Relaxed surfaces of Cu4GeP8 (I41/a)

Miller indices refer to the conventional cell with roughly a = 12.2 Å, c = 5.7 Å. A slab's termination, or an adsorbate's site, needn't be the most stable one. Unless it was free, the lattice is the bulk crystal's, which may come from another functional.

A (101) slab (16 Cu, 4 Ge and 32 P atoms), relaxed in r2SCAN+rVV10 with the first 20 atoms held:
52
Lattice="9.0956 0 0 0.8921 9.0517 0 0 0 24.1491" pbc="T T F"
Ge 2.72 6.587 10.138
Cu 4.495 0.122 10.715
P 8.525 2.103 10.761
P 5.892 5.695 10.815
P 2.483 4.438 10.975
Cu 8.98 8.888 11.034
Cu 4.9 3.692 11.14
Cu 9.279 4.458 11.322
P 2.404 0.585 11.433
P 2.053 7.916 11.916
P 7.043 8.57 12.233
P 5.799 6.849 12.716
Cu 8.02 2.977 12.827
Cu 3.303 3.743 13.009
Cu 9.212 7.599 13.115
P 5.72 2.996 13.174
P 2.312 1.74 13.334
P 8.774 5.331 13.389
Cu 3.708 7.313 13.434
Ge 5.483 0.848 14.011
P 8.095 1.022 7.07
P 7.654 8.412 7.437
P 4.028 3.118 7.936
P 7.469 4.649 7.99
Cu 0.672 4.752 8.017
Cu 5.192 5.06 8.138
Cu 0.752 0.117 8.167
P 1.45 6.897 8.226
Cu 5.803 8.894 8.478
Ge 7.33 2.437 8.745
P 2.172 3.45 9.033
P 8.689 7.584 9.209
P 4.87 7.003 9.384
P 5.126 2.014 9.466
P 1.304 1.538 9.758
P 7.936 5.591 9.908
P 0.267 1.844 14.241
P 6.899 5.897 14.391
P 3.077 5.421 14.683
P 3.333 0.432 14.765
P 9.502 8.902 14.94
P 6.032 3.984 15.116
Ge 0.873 4.997 15.404
Cu 3.292 7.593 15.671
P 6.753 0.538 15.923
Cu 3.012 2.375 16.011
Cu 7.451 7.317 15.982
Cu 7.531 2.683 16.132
P 0.734 2.786 16.159
P 4.175 4.316 16.214
P 1.442 8.074 16.712
P 9.204 6.413 17.079

A (121) slab (24 Cu, 6 Ge and 48 P atoms), relaxed in r2SCAN+rVV10:
78
Lattice="9.0956 0 0 2.6763 11.8525 0 0 0 25.425" pbc="T T F"
P 0.678 2.69 6.736
P 8.683 4.426 7.488
P 6.268 1.393 7.555
P 3.365 5.027 7.601
Cu 3.963 1.35 7.653
Cu 8.575 1.08 7.811
P 2.482 3 7.932
Ge 6.643 3.648 7.878
P 3.433 8.34 8.021
Cu 9.215 6.38 8.319
Cu 5.559 7.273 8.638
P 8.838 9.803 8.599
P 2.295 6.65 8.728
P 5.84 11.339 8.755
P 5.129 5.014 8.908
P 7.736 7.942 8.936
Cu 11.083 9.684 9.204
Cu 4.736 9.448 9.475
P 5.714 1.338 9.692
Cu 8.569 3.708 9.734
P 11.535 11.823 9.814
P 7.67 11.085 9.949
P 2.131 2.99 10.088
Ge 1.912 0.696 10.301
Cu 4.401 3.016 10.443
P 7.771 1.742 10.505
P 2.23 6.433 10.967
Cu 5.603 5.058 11.15
Ge 8.177 7.534 11.192
P 7.925 5.233 11.395
Cu 1.143 4.492 11.457
P 4.988 8.765 11.598
Cu 10.914 10.353 11.665
P 10.326 8.169 11.808
P 4.232 6.693 11.885
Cu 7.31 10.785 12.16
P 2.442 0.253 12.509
P 7.907 1.521 12.711
P 4.933 3.233 12.679
P 6.839 8.62 12.746
P 3.865 10.331 12.714
P 9.33 11.599 12.916
Cu 4.462 1.067 13.265
P 7.54 5.16 13.54
P 1.446 3.684 13.617
Cu 0.858 1.499 13.76
P 6.784 3.088 13.827
P 3.846 6.62 14.03
Cu 10.629 7.36 13.968
Ge 3.594 4.319 14.233
Cu 6.169 6.794 14.275
P 9.542 5.419 14.458
P 4.001 10.11 14.92
Cu 7.371 8.836 14.982
Ge 9.86 11.156 15.124
P 9.64 8.863 15.337
P 4.102 0.767 15.476
P 0.237 0.029 15.612
Cu 3.203 8.144 15.691
P 6.058 10.515 15.733
Cu 7.036 2.405 15.95
Cu 0.689 2.169 16.221
P 4.036 3.91 16.489
P 6.643 6.839 16.517
P 5.932 0.514 16.67
P 9.477 5.202 16.697
P 2.934 2.05 16.826
Cu 6.213 4.579 16.787
Cu 2.557 5.473 17.106
P 8.339 3.512 17.404
Ge 5.129 8.204 17.547
P 9.29 8.853 17.493
Cu 3.197 10.773 17.614
P 8.407 6.826 17.824
Cu 7.809 10.502 17.772
P 3.089 7.426 17.937
P 5.504 10.459 17.87
P 11.094 9.163 18.689

A (211) slab (24 Cu, 6 Ge and 48 P atoms), relaxed in r2SCAN+rVV10:
78
Lattice="9.0956 0 0 -2.6763 11.8525 0 0 0 25.2309" pbc="T T F"
P 4.398 0.437 6.926
P 4.524 2.636 7.021
P 3.216 5.591 7.322
P 2.522 3.535 7.36
Cu 3.725 11.362 7.401
Ge 7.772 2.976 7.777
P -1.821 9.343 7.834
Cu 1.167 6.154 8.089
P -0.034 8.086 8.083
P 8.227 0.627 8.201
Cu -1.497 11.535 8.298
P 3.557 9.276 8.372
P 5.646 3.129 8.836
Cu 5.063 5.32 8.761
P 0.766 11.779 8.785
Cu 3.408 7.094 9.044
Ge 1.379 9.56 9.143
P 1.778 3.219 9.448
P -0.132 4.254 9.404
Cu -0.585 6.486 9.751
P 6.249 6.861 9.871
P 6.575 9.037 9.894
P 7.126 0.213 10.047
Cu 2.052 1.106 10.086
Cu 5.021 1.128 10.124
P 4.526 9.834 10.241
Cu 4.981 3.465 10.999
P 2.865 4.239 11.091
P 2.73 6.442 11.08
P 0.699 7.231 11.494
P 1.121 9.368 11.458
Cu -0.544 3.487 11.554
Cu -1.172 9.683 11.6
P 8.279 1.243 11.671
P 1.011 0.059 11.833
Ge 5.946 6.573 12.136
Cu 3.59 9.199 12.187
P 4.403 1.142 12.333
P 6.588 4.367 12.409
P 1.616 3.781 12.822
P 3.8 7.006 12.898
Cu 1.938 10.802 13.044
Ge 2.257 1.575 13.095
P 7.192 8.089 13.398
P -0.076 6.904 13.56
Cu 6.699 10.317 13.631
P 7.505 0.917 13.737
Cu -0.348 4.661 13.677
P 4.406 10.632 13.773
P 5.338 3.909 14.14
P 5.473 1.706 14.151
Cu 3.223 4.683 14.232
P 1.001 10.166 14.99
Cu 3.183 7.02 15.107
Cu 6.151 7.042 15.145
P 1.078 7.935 15.184
P -1.048 10.963 15.337
P 1.955 1.287 15.36
Cu -0.307 1.661 15.479
P -0.76 3.894 15.827
P 6.426 4.929 15.782
Ge 4.148 10.44 16.088
Cu 4.796 1.053 16.187
P 2.557 5.018 16.394
P 4.761 8.221 16.446
Cu 3.14 2.828 16.47
Cu 7.024 8.465 16.933
P 1.97 10.725 16.859
P -0.024 7.521 17.03
P 8.238 0.062 17.148
Cu 7.037 1.994 17.142
P -1.748 10.657 17.397
Ge 0.432 5.172 17.454
Cu 1.802 8.638 17.83
P 4.987 2.557 17.909
P 5.681 4.612 17.871
P 3.679 5.511 18.21
P 3.806 7.71 18.305

A (231) slab (32 Cu, 8 Ge and 64 P atoms), relaxed in r2SCAN+rVV10:
104
Lattice="9.0956 0 0 4.4606 16.0491 0 0 0 24.6115" pbc="T T F"
Ge 7.169 9.267 7.149
P 2.152 0.774 7.223
P 10.231 4.514 7.166
P 4.248 13.795 7.227
P 4.768 3.068 7.362
P 9.703 15.403 7.355
P 10.524 8.149 7.543
P 4.168 10.571 7.596
Cu 8.105 5.278 7.696
Cu 11.937 15.475 7.92
P 4.086 1.08 8.108
P 7.886 1.614 8.15
P 6.776 3.477 8.116
P 9.275 9.764 8.051
Cu 9.956 11.903 8.141
Cu 6.405 12.858 8.125
Ge 0.951 2.489 8.225
Cu 3.203 4.565 8.161
P 6.87 7.094 8.165
P 8.566 13.708 8.163
P 12.172 12.361 8.323
Cu 4.612 6.887 8.4
Cu 5.568 15.195 8.358
P 3.315 8.721 8.461
Cu 10.207 6.155 8.716
P 6.03 10.634 8.733
P 3.94 5.475 10.108
Cu 7.379 0.73 10.23
P 6.626 7.561 10.288
Cu 9.652 9.83 10.299
Cu 3.75 1.322 10.396
P 6.961 3.871 10.354
Ge 9.073 13.916 10.431
P 1.56 2.556 10.484
P 12.223 12.797 10.516
P 3.077 9.202 10.576
Cu 6.576 11.659 10.648
P 5.878 15.189 10.574
Cu 5.405 9.427 10.806
P 11.221 14.692 10.822
P 5.728 2.217 11.036
P 9.747 6.166 10.979
P 5.869 5.637 11.13
P 8.654 8.015 11.131
Cu 9.036 4.014 11.244
P 8.793 11.743 11.2
P 0.319 0.95 11.263
Cu 3.445 3.568 11.254
P 5.149 13.231 11.299
Ge 2.764 7.046 11.354
Cu 11.297 11.051 11.551
P 7.783 15.465 11.566
P 5.774 9.883 13.045
Cu 11.355 14.296 13.061
Ge 6.332 2.252 13.258
P 8.777 8.348 13.348
P 8.407 12.116 13.313
Cu 9.155 5.284 13.367
Cu 5.65 5.731 13.357
P 4.763 13.604 13.411
P 0.441 1.283 13.481
P 3.226 3.661 13.481
P 8.444 3.132 13.632
P 3.368 7.081 13.576
P 11.43 10.655 13.79
Cu 8.151 15.92 13.806
P 6.018 0.096 14.036
P 7.678 10.159 14.037
Cu 6.98 13.689 13.963
P 7.535 6.742 14.128
P 10.428 12.55 14.096
Cu 5.346 7.976 14.215
Ge 4.483 11.432 14.18
P 2.47 1.738 14.323
P 2.134 5.427 14.258
Cu 13 15.517 14.313
Cu 10.812 8.568 14.382
P 5.156 3.823 14.503
Cu 7.984 3.144 15.896
P 7.526 14.713 15.878
P 5.781 0.578 16.151
Cu 4.484 2.411 16.211
Cu 7.988 10.152 16.254
P 10.48 12.986 16.289
P 2.225 2.205 16.446
Ge 8.145 6.809 16.387
P 4.99 11.639 16.449
Cu 5.893 4.733 16.45
P 2.319 5.821 16.496
P 10.305 7.685 16.462
P 5.009 8.218 16.503
Cu 7.151 12.49 16.487
Cu 12.696 13.444 16.471
P 13.376 15.583 16.56
Cu 10.714 9.872 16.692
Cu 10.086 4.021 16.915
P 9.388 14.776 17.016
P 7.667 1.149 17.069
P 4.328 6.23 17.25
P 3.853 9.945 17.256
P 7.96 4.785 17.446
P 6.943 8.524 17.389
P 9.309 11.552 17.385
Ge 1.927 0.031 17.463
